Relaxed structures from a DFT study of these cases:
- solid Hf(C16H36N4P2)(Me)2 (C16H36N4P2 has SMILES CC(C)(C)[N-]P1N(C(C)(C)C)P([N-]C(C)(C)C)N1C(C)(C)C); molecular crystal, 4 formula units per primitive cell, an ordered model of a disordered crystal
- gaseous Hf(C16H36N4P2)(Me)2 (C16H36N4P2 has SMILES CC(C)(C)[N-]P1N(C(C)(C)C)P([N-]C(C)(C)C)N1C(C)(C)C); 4 formula units per primitive cell, an ordered model of a disordered crystal

They can include metastable forms, forms that only their symmetry keeps from distorting, and reference structures, such as a clean host or a free molecule. Many lattices were held, and may come from another functional.

The crystal (HfC18P2H42N4), relaxed in rev-vdW-DF2 with the lattice free:
{"group": "P2_12_12_1", "cell": {"a": 9.79, "b": 14.994, "c": 16.453}, "sites": [["C", "4a", 0.0519, 0.1443, 0.8334], ["C", "4a", 0.0695, 0.3527, 0.691], ["C", "4a", 0.0763, 0.4031, 0.9209], ["C", "4a", 0.0933, 0.8867, 0.0612], ["C", "4a", 0.1165, 0.2125, 0.2152], ["C", "4a", 0.1193, 0.5358, 0.1482], ["C", "4a", 0.1375, 0.1193, 0.179], ["C", "4a", 0.1565, 0.1318, 0.5899], ["C", "4a", 0.1682, 0.2154, 0.3031], ["C", "4a", 0.1908, 0.5501, 0.4697], ["C", "4a", 0.1929, 0.2816, 0.1638], ["C", "4a", 0.1938, 0.1179, 0.8655], ["C", "4a", 0.1946, 0.1243, 0.9585], ["C", "4a", 0.2047, 0.8201, 0.0865], ["C", "4a", 0.2102, 0.5202, 0.8457], ["C", "4a", 0.2102, 0.7452, 0.0227], ["C", "4a", 0.22, 0.4328, 0.8944], ["C", "4a", 0.2258, 0.0218, 0.8407], ["H", "4a", 0.0075, 0.3539, 0.4406], ["H", "4a", 0.011, 0.391, 0.8674], ["H", "4a", 0.0179, 0.2932, 0.7159], ["H", "4a", 0.0203, 0.4118, 0.7188], ["H", "4a", 0.0275, 0.4545, 0.9592], ["H", "4a", 0.0278, 0.6003, 0.6412], ["H", "4a", 0.0283, 0.2136, 0.8507], ["H", "4a", 0.0457, 0.3551, 0.6251], ["H", "4a", 0.0484, 0.1396, 0.7666], ["H", "4a", 0.0487, 0.4953, 0.1856], ["H", "4a", 0.0664, 0.5519, 0.0906], ["H", "4a", 0.0748, 0.1784, 0.608], ["H", "4a", 0.0812, 0.3409, 0.9567], ["H", "4a", 0.0846, 0.0677, 0.2148], ["H", "4a", 0.0859, 0.5337, 0.451], ["H", "4a", 0.0874, 0.943, 0.104], ["H", "4a", 0.0989, 0.1166, 0.1162], ["H", "4a", 0.1108, 0.7108, 0.019], ["H", "4a", 0.1136, 0.1667, 0.3415], ["H", "4a", 0.1156, 0.9135, 0.0002], ["H", "4a", 0.1167, 0.079, 0.9835], ["H", "4a", 0.1303, 0.1032, 0.53], ["H", "4a", 0.1468, 0.5118, 0.7908], ["H", "4a", 0.1477, 0.9762, 0.8651], ["H", "4a", 0.1509, 0.2838, 0.1016], ["H", "4a", 0.1536, 0.2823, 0.3296], ["H", "4a", 0.1595, 0.0767, 0.6343], ["H", "4a", 0.1631, 0.5732, 0.8828], ["H", "4a", 0.1697, 0.1924, 0.9793], ["H", "4a", 0.1732, 0.9987, 0.3635], ["H", "4a", 0.1838, 0.3486, 0.1906], ["H", "4a", 0.1871, 0.6088, 0.51], ["H", "4a", 0.1871, 0.4574, 0.327], ["H", "4a", 0.198, 0.7357, 0.6597], ["H", "4a", 0.2048, 0.8941, 0.4835], ["H", "4a", 0.2056, 0.4913, 0.1324], ["H", "4a", 0.2104, 0.3044, 0.5379], ["H", "4a", 0.2219, 0.8005, 0.8047], ["H", "4a", 0.2257, 0.0144, 0.774], ["H", "4a", 0.232, 0.4936, 0.5046], ["H", "4a", 0.2343, 0.7726, 0.9622], ["H", "4a", 0.2475, 0.1035, 0.1776], ["Hf", "4a", 0.205, 0.6514, 0.215], ["N", "4a", 0.0327, 0.7325, 0.285], ["N", "4a", 0.1724, 0.7784, 0.1658], ["N", "4a", 0.2011, 0.8221, 0.3321], ["N", "4a", 0.2167, 0.6351, 0.3408], ["P", "4a", 0.1, 0.8346, 0.245], ["P", "4a", 0.1316, 0.7264, 0.3765]]}

A free molecule (18 C, 42 H, 1 Hf, 4 N and 2 P atoms), relaxed in rev-vdW-DF2:
67
pbc="F F F"
H 0.026 2.605 3.48
H 1.223 3.821 2.937
H 1.635 2.089 2.911
H 1.039 2.976 -0.719
H 2.227 2.304 0.424
H 1.82 4.043 0.483
H -1.668 3.564 1.851
H -1.264 3.732 0.123
H -0.458 4.773 1.321
H 3.729 0.176 0.233
H 4.674 -0.493 1.595
H 3.351 0.66 1.909
H 1.874 -2.635 2.961
H 2.283 -0.993 3.52
H 3.583 -2.164 3.183
H 3.222 -2.237 -0.536
H 2.452 -3.372 0.612
H 4.148 -2.86 0.849
H -1.926 -0.888 -3.638
H -0.29 -0.231 -3.941
H -1.691 0.448 -4.8
H -0.942 3.084 -2.221
H -1.096 2.773 -3.969
H 0.303 2.122 -3.065
H -3.416 1.784 -3.579
H -3.269 2.129 -1.836
H -3.648 0.475 -2.385
H -2.555 -2.421 -0.769
H -3.63 -1.091 -0.258
H -3.86 -2.727 0.413
H -0.736 -2.735 2.527
H -0.855 -3.391 0.872
H -2.164 -3.69 2.049
H -2.278 -0.839 3.26
H -3.706 -1.796 2.781
H -3.468 -0.159 2.111
H 0.977 -3.016 -2.797
H -0.755 -3.152 -2.441
H 0.446 -3.819 -1.307
H 3.015 -0.569 -2.074
H 2.31 1.035 -1.783
H 1.839 0.098 -3.216
N -0.26 1.378 1.077
N 1.337 -0.94 0.877
N -1.073 0.425 -1.452
C 0.821 2.814 2.747
C 1.41 3.033 0.315
C -0.847 3.759 1.143
C 3.667 -0.181 1.272
C 2.594 -1.809 2.851
C 3.15 -2.524 0.526
C -1.354 0.033 -3.837
C -0.776 2.333 -3.01
C -3.064 1.38 -2.616
C -3.104 -1.996 0.086
C -1.43 -2.948 1.699
C -2.95 -1.081 2.422
C 0.279 2.73 1.313
C 2.669 -1.346 1.387
C -1.565 1.05 -2.704
C -2.158 -1.675 1.249
C 0.231 -2.967 -1.978
C 2.077 0.016 -2.138
N -1.141 -0.69 0.776
P 0.187 -0.131 1.84
P -1.622 0.894 0.092
Hf 0.421 -0.976 -1.008

A free molecule (18 C, 42 H, 1 Hf, 4 N and 2 P atoms), relaxed in rev-vdW-DF2:
67
pbc="F F F"
H 0.46 -1.071 -3.28
H 1.402 -2.541 -3.672
H 2.199 -1.158 -2.883
H 1.843 -3.671 -0.102
H 3 -2.634 -0.985
H 2.27 -4.048 -1.794
H -1.208 -2.548 -2.008
H -0.621 -3.648 -0.729
H -0.218 -3.978 -2.431
H -3.615 0.445 1.735
H -4.749 -0.932 1.691
H -3.981 -0.37 0.186
H -2.166 -3.576 1.032
H -3.099 -2.736 -0.238
H -3.907 -3.271 1.264
H -1.624 -2.37 3.227
H -3.376 -2.143 3.457
H -2.283 -0.733 3.513
H -0.431 3.536 -1.825
H -0.365 2.411 -3.214
H 0.573 3.929 -3.243
H 3.168 1.262 -2.653
H 2.706 2.624 -3.706
H 1.737 1.125 -3.716
H 2.588 4.218 -1.754
H 3.114 2.895 -0.68
H 1.618 3.799 -0.312
H 2.315 2.473 3.211
H 1.056 2.657 1.952
H 2.709 2.15 1.505
H 0.17 -0.543 3.764
H -0.448 1.062 3.285
H 0.849 0.925 4.509
H 2.474 -1.294 3.019
H 3.184 0.134 3.821
H 3.528 -0.183 2.098
H -1.325 3.458 0.404
H -1.83 2.42 1.753
H -2.904 2.648 0.36
H -3.099 -0.284 -2.048
H -1.697 0.111 -3.064
H -2.746 1.407 -2.46
N 0.68 -1.243 -0.601
N -1.44 -0.903 0.893
N 0.883 1.302 -1.1
C 1.265 -1.737 -2.932
C 2.078 -3.229 -1.083
C -0.362 -3.177 -1.69
C -3.817 -0.529 1.264
C -2.976 -2.852 0.849
C -2.47 -1.697 3.017
C 0.226 3.105 -2.598
C 2.311 1.811 -3.076
C 2.233 3.385 -1.125
C 1.922 2.057 2.27
C 0.455 0.503 3.571
C 2.752 -0.238 2.878
C 0.918 -2.344 -1.568
C -2.652 -1.499 1.503
C 1.421 2.383 -1.961
C 1.523 0.592 2.475
C -1.843 2.514 0.651
C -2.276 0.442 -2.182
N 0.952 0.072 1.207
P 0.126 -1.508 1.079
P 1.821 0.111 -0.355
Hf -1.005 0.721 -0.373
